Relaxed structures: R-3m Bi(01-12) on P21/c La2SiO5(100)

5 cells of Bi(01-12) on 2 of La2SiO5(100), with [4-3-11] along [01-1]; the film is strained by +0.5% and −3.5% in the plane and +0.8% along its normal. The learned potential PET-MAD placed the film on the substrate, for up to three pairs of terminations. DFT then relaxed up to 6 Å on each side of the interface, with the rest of the substrate held and the rest of the film rigid, and the same atoms of each slab alone.

The interface (Bi40La48O120Si24), relaxed in r2SCAN+rVV10:
232
Lattice="7.0117 7.5015 0 -7.0117 7.5015 0 0 0 50.4" pbc="T T F"
O -1.631 4.184 6.737
O -5.136 7.061 6.735
O 1.875 7.061 6.735
O -1.63 11.686 6.737
O -0.318 1.685 6.788
La -3.935 4.416 6.756
La 3.077 4.416 6.756
La -0.429 6.833 6.755
O -0.318 9.187 6.788
O -3.824 9.559 6.778
O 3.188 9.559 6.778
La -0.429 14.335 6.755
Si -0.51 3.172 7.372
O 0.812 4.177 7.404
O -2.695 7.069 7.404
O 4.316 7.069 7.404
Si -4.016 8.075 7.367
Si 2.995 8.075 7.367
Si -0.51 10.673 7.372
O 0.812 11.678 7.404
O -0.756 2.931 9.015
O -3.881 4.634 9.007
O 3.131 4.634 9.007
O -0.374 6.611 9.007
O -4.261 8.322 9.01
O 2.751 8.322 9.01
O -0.756 10.433 9.015
O -0.374 14.112 9.007
La 0.793 4.695 9.891
La -2.714 6.557 9.889
La 4.298 6.557 9.889
La 0.793 12.196 9.891
La 0.518 1.007 10.133
La 0.518 8.509 10.133
La -2.987 10.243 10.137
La 4.025 10.243 10.137
O 1.755 2.817 11.02
O -1.751 8.428 11.018
O 5.261 8.428 11.018
O 1.755 10.319 11.02
O -1.486 4.762 11.088
O -4.991 6.491 11.088
O 2.02 6.491 11.088
O -1.486 12.263 11.088
O -2.892 3.22 12.6
O -6.398 8.032 12.6
O 0.614 8.032 12.6
O -2.892 10.722 12.6
Si -1.679 4.335 12.651
Si -5.185 6.917 12.651
Si 1.827 6.917 12.651
Si -1.679 11.837 12.651
O -0.413 3.47 13.229
O -3.919 7.782 13.229
O 3.093 7.782 13.229
O -0.413 10.972 13.229
La 1.922 2.596 13.447
La -1.583 8.656 13.447
La 5.428 8.656 13.447
La 1.922 10.098 13.447
O -1.917 5.607 13.606
O 1.589 5.646 13.606
O 5.095 5.607 13.606
O 1.589 13.147 13.606
O 0.286 1.856 15.237
O -3.22 9.396 15.237
O 0.286 9.357 15.237
O 3.791 9.396 15.237
La -0.048 4.905 15.396
La -3.554 6.347 15.396
La 3.458 6.347 15.396
La -0.048 12.407 15.396
O 2.288 4.032 15.614
O -1.218 7.221 15.614
O 5.793 7.221 15.614
O 2.288 11.533 15.614
Si 0.047 0.585 16.192
O -2.246 4.281 16.243
O -5.751 6.971 16.243
O 1.26 6.971 16.243
Si 0.047 8.086 16.192
Si -3.459 10.668 16.192
Si 3.553 10.668 16.192
O -2.246 11.783 16.243
O -0.149 0.994 17.769
O 0.116 4.699 17.824
O -3.39 6.553 17.824
O 3.622 6.553 17.824
O -0.149 8.495 17.769
O -3.655 10.259 17.769
O 3.356 10.259 17.769
O 0.116 12.201 17.824
La -2.149 4.686 18.717
La -5.655 6.566 18.717
La 1.357 6.566 18.717
La -2.149 12.187 18.717
La 1.062 2.816 18.92
La -2.444 8.437 18.92
La 4.567 8.437 18.92
La 1.062 10.317 18.92
O -1.203 2.802 19.813
O -4.709 8.45 19.813
O 2.303 8.45 19.813
O -1.203 10.304 19.813
O 2.568 4.744 19.868
O -0.938 6.508 19.868
O 6.074 6.508 19.868
O 2.568 12.246 19.868
O 1.158 3.22 21.394
Si 2.371 4.335 21.445
Si -1.135 6.917 21.445
Si 5.877 6.917 21.445
O -2.348 8.032 21.394
O 4.664 8.032 21.394
O 1.158 10.722 21.394
Si 2.371 11.837 21.445
O 0.131 0.281 22.023
O 0.131 7.782 22.023
O -3.375 10.972 22.023
O 3.637 10.972 22.023
La -1.04 2.596 22.24
La -4.545 8.656 22.24
La 2.466 8.656 22.24
La -1.04 10.098 22.24
O -4.879 5.607 22.4
O -1.373 5.646 22.4
O 2.132 5.607 22.4
O -1.373 13.147 22.4
O 0.83 1.895 24.031
O -2.676 9.357 24.031
O 0.829 9.396 24.031
O 4.335 9.357 24.031
La -3.01 4.905 24.19
La 4.002 4.905 24.19
La 0.496 6.347 24.19
La 0.496 13.848 24.19
O -0.674 4.032 24.408
O -4.18 7.221 24.408
O 2.831 7.221 24.408
O -0.674 11.533 24.408
Si 0.591 3.166 24.986
O 1.804 4.281 25.037
O -1.702 6.971 25.037
O 5.31 6.971 25.037
Si -2.915 8.086 24.986
Si 4.097 8.086 24.986
Si 0.591 10.668 24.986
O 1.804 11.783 25.037
O 0.4 2.744 26.554
O -2.859 4.692 26.615
O 4.185 4.668 26.63
O 0.665 6.563 26.617
O -3.094 8.521 26.555
O 3.902 8.501 26.555
O 0.384 10.269 26.568
O 0.653 14.056 26.625
La 1.901 4.722 27.512
La -1.616 6.525 27.491
La 5.391 6.529 27.495
La 1.889 12.242 27.533
La -1.889 2.821 27.695
La -5.378 8.433 27.736
La 1.616 8.427 27.751
La -1.88 10.32 27.79
O -0.686 0.929 28.579
O -0.367 4.626 28.616
O -3.859 6.645 28.597
O 3.138 6.615 28.594
O -0.686 8.397 28.623
O -4.179 10.326 28.618
O 2.822 10.325 28.573
O -0.368 12.223 28.797
O -1.857 3.259 30.214
Si -0.568 4.317 30.24
Si -4.108 6.856 30.242
Si 2.95 6.855 30.241
O -5.424 7.878 30.221
O 1.66 7.903 30.262
O -1.873 10.76 30.289
Si -0.546 11.745 30.38
O 0.569 3.273 30.793
O -4.305 5.359 30.808
O 4.15 7.832 30.791
La -0.621 0.957 30.857
O 2.781 5.382 30.866
O -0.734 5.749 30.948
O -2.961 7.85 30.86
La -0.633 8.186 30.916
La 2.876 10.449 30.869
La -4.129 10.469 30.93
O 0.574 10.662 30.854
O -0.655 13.102 31.292
Bi -0.326 13.254 33.537
Bi -0.207 5.596 33.832
Bi 3.963 7.101 33.905
Bi -5.827 8.502 33.957
Bi -1.62 10.122 34.028
Bi -1.649 2.943 34.095
Bi -3.042 7.398 34.097
Bi 2.607 11.748 34.117
Bi 2.541 4.454 34.206
Bi 1.206 9.024 34.159
Bi -0.205 5.882 36.955
Bi 4.041 7.371 37.002
Bi 1.162 1.333 37.103
Bi -1.594 2.601 37.239
Bi -2.963 7.124 37.226
Bi -1.591 10.423 37.153
Bi 2.572 11.93 37.188
Bi 2.594 4.048 37.304
Bi 1.235 8.568 37.253
Bi -0.198 13.127 37.295
Bi -0.232 5.544 40.499
Bi 3.975 7.045 40.499
Bi -5.841 8.545 40.499
Bi -1.634 10.045 40.499
Bi 2.573 11.546 40.499
Bi -1.626 2.844 40.637
Bi 2.581 4.344 40.637
Bi -3.028 7.345 40.637
Bi 1.179 8.845 40.637
Bi -0.224 13.346 40.637
Bi 1.2 1.31 43.553
Bi -0.202 5.811 43.553
Bi 4.005 7.311 43.553
Bi -1.604 10.312 43.553
Bi 2.603 11.812 43.553
Bi -1.627 2.459 43.767
Bi 2.58 3.959 43.767
Bi -3.029 6.96 43.767
Bi 1.178 8.46 43.767
Bi -0.224 12.961 43.767

The strained slab of R-3m Bi(01-12) alone (Bi40), relaxed in r2SCAN+rVV10:
40
Lattice="7.0117 7.5015 0 -7.0117 7.5015 0 0 0 23.04" pbc="T T F"
Bi -0.201 5.688 6.596
Bi 4.006 7.187 6.596
Bi -5.811 8.688 6.596
Bi -1.603 10.188 6.596
Bi 2.604 11.689 6.596
Bi -1.628 3.032 6.863
Bi 2.579 4.532 6.863
Bi -3.03 7.532 6.863
Bi 1.177 9.033 6.863
Bi -0.225 13.534 6.863
Bi 1.165 1.498 9.716
Bi -0.237 5.999 9.716
Bi 3.97 7.499 9.716
Bi -1.639 10.5 9.716
Bi 2.567 12 9.716
Bi -1.618 2.694 9.968
Bi 2.59 4.194 9.968
Bi -3.02 7.195 9.968
Bi 1.187 8.696 9.968
Bi -0.215 13.196 9.968
Bi -0.22 5.738 13.17
Bi 3.987 7.238 13.17
Bi -5.83 8.739 13.17
Bi -1.623 10.239 13.17
Bi 2.584 11.739 13.17
Bi -1.614 3.037 13.307
Bi 2.593 4.538 13.307
Bi -3.016 7.538 13.307
Bi 1.19 9.039 13.307
Bi -0.212 13.54 13.307
Bi 1.212 1.504 16.224
Bi -0.19 6.005 16.224
Bi 4.017 7.505 16.224
Bi -1.593 10.506 16.224
Bi 2.615 12.006 16.224
Bi -1.615 2.652 16.438
Bi 2.592 4.153 16.438
Bi -3.017 7.153 16.438
Bi 1.19 8.654 16.438
Bi -0.213 13.155 16.438
